Relaxed point defects in LaSiAsO6 (P312)

Each is one defect in a periodic cell, named by the atoms that it adds and removes. Nearby atoms may have rearranged, and its site needn't be the most stable one. Unless it was free, the lattice is the bulk crystal's, which may come from another functional.

One O vacancy (As12La12O71Si12), relaxed in r2SCAN:
107
Lattice="9.6196 0 -5.2495 -4.8098 8.3308 -5.2495 4.8098 8.3308 5.2495" pbc="T T T"
O 6.227 10.934 -8.723
As 2.384 9.719 -7.858
Si 4.884 10.885 -7.535
O 8.089 5.733 -6.87
O 3.285 5.769 -6.881
O 5.753 6.74 -6.857
O 0.943 6.794 -6.909
O 7.877 8.245 -6.934
O 2.972 8.275 -6.915
O 8.153 2.535 -6.759
O 5.78 9.701 -6.751
O 3.331 10.768 -6.693
O 5.272 12.249 -6.672
La 9.528 0.066 -5.25
La 7.112 4.209 -5.276
La 7.185 12.49 -5.289
La 4.687 8.226 -5.181
La -0.028 8.288 -5.249
O 1.478 5.739 -3.655
O -0.977 6.674 -3.685
O 8.547 6.891 -3.711
O -2.974 8.298 -3.667
O 1.867 8.296 -3.687
O -0.911 9.979 -3.697
O 1.481 10.936 -3.653
O 6.287 14.138 -3.689
O 8.676 15.069 -3.673
O 8.748 1.794 -3.559
O 6.31 2.641 -3.596
O 4.256 4.121 -3.64
O 6.268 5.793 -3.629
O 3.816 6.685 -3.622
O 6.524 8.361 -3.589
O 3.934 9.94 -3.605
O 8.697 9.939 -3.65
O 11.089 10.922 -3.605
O 6.259 10.975 -3.604
O -0.547 12.483 -3.633
O 4.218 12.48 -3.592
O 9.058 12.465 -3.639
As 9.491 5.515 -2.862
Si 7.213 15.274 -2.674
Si -0.001 2.756 -2.564
Si 4.804 2.756 -2.641
As -0.018 5.519 -2.627
As 4.777 5.528 -2.578
Si -2.411 6.916 -2.646
Si 2.367 6.917 -2.624
Si 7.151 6.997 -2.614
As -2.35 9.667 -2.624
As 2.405 9.722 -2.643
As 12.006 9.702 -2.582
As 7.187 9.757 -2.623
Si 0.018 11.123 -2.638
Si 4.801 11.132 -2.587
Si 9.603 11.097 -2.633
As -0.002 13.899 -2.604
As 4.796 13.905 -2.616
As 9.606 13.882 -2.636
Si 2.384 15.279 -2.601
O 10.504 6.617 -1.791
O 12.87 5.732 -1.677
O 0.894 6.76 -1.661
O 0.927 1.608 -1.568
O 5.671 1.551 -1.647
O 3.356 2.564 -1.646
O 0.549 4.131 -1.562
O 5.358 4.117 -1.579
O 3.249 5.734 -1.594
O 8.038 5.861 -1.617
O 5.678 6.769 -1.592
O 12.487 8.242 -1.578
O 2.929 8.285 -1.615
O 7.734 8.351 -1.596
O 0.892 9.932 -1.648
O 10.479 9.923 -1.596
O 5.712 10.009 -1.555
O -1.44 10.865 -1.602
O 3.339 10.904 -1.575
O 8.155 10.944 -1.622
O 0.549 12.47 -1.585
O 5.359 12.516 -1.577
O 10.175 12.467 -1.592
O 3.309 14.143 -1.576
O 0.924 15.095 -1.559
O 2.981 16.637 -1.626
La 9.636 8.18 -0.084
La 2.451 4.082 0.031
La 7.292 4.257 -0.016
La 0.054 8.327 -0.005
La 4.767 8.385 0.003
La 7.219 12.449 0.006
La 2.403 12.515 0.008
O 1.591 5.868 1.347
O 11.525 8.349 1.528
O 8.646 6.738 1.599
O 3.932 6.801 1.629
O 1.871 8.339 1.582
O 6.619 8.293 1.62
O 8.733 9.916 1.556
O 6.255 10.902 1.628
O 1.489 14.089 1.61
O 6.328 5.758 1.663
O 3.915 9.917 1.696
O 4.221 12.416 1.655
Si 2.377 6.896 2.514
As 7.228 9.703 2.597
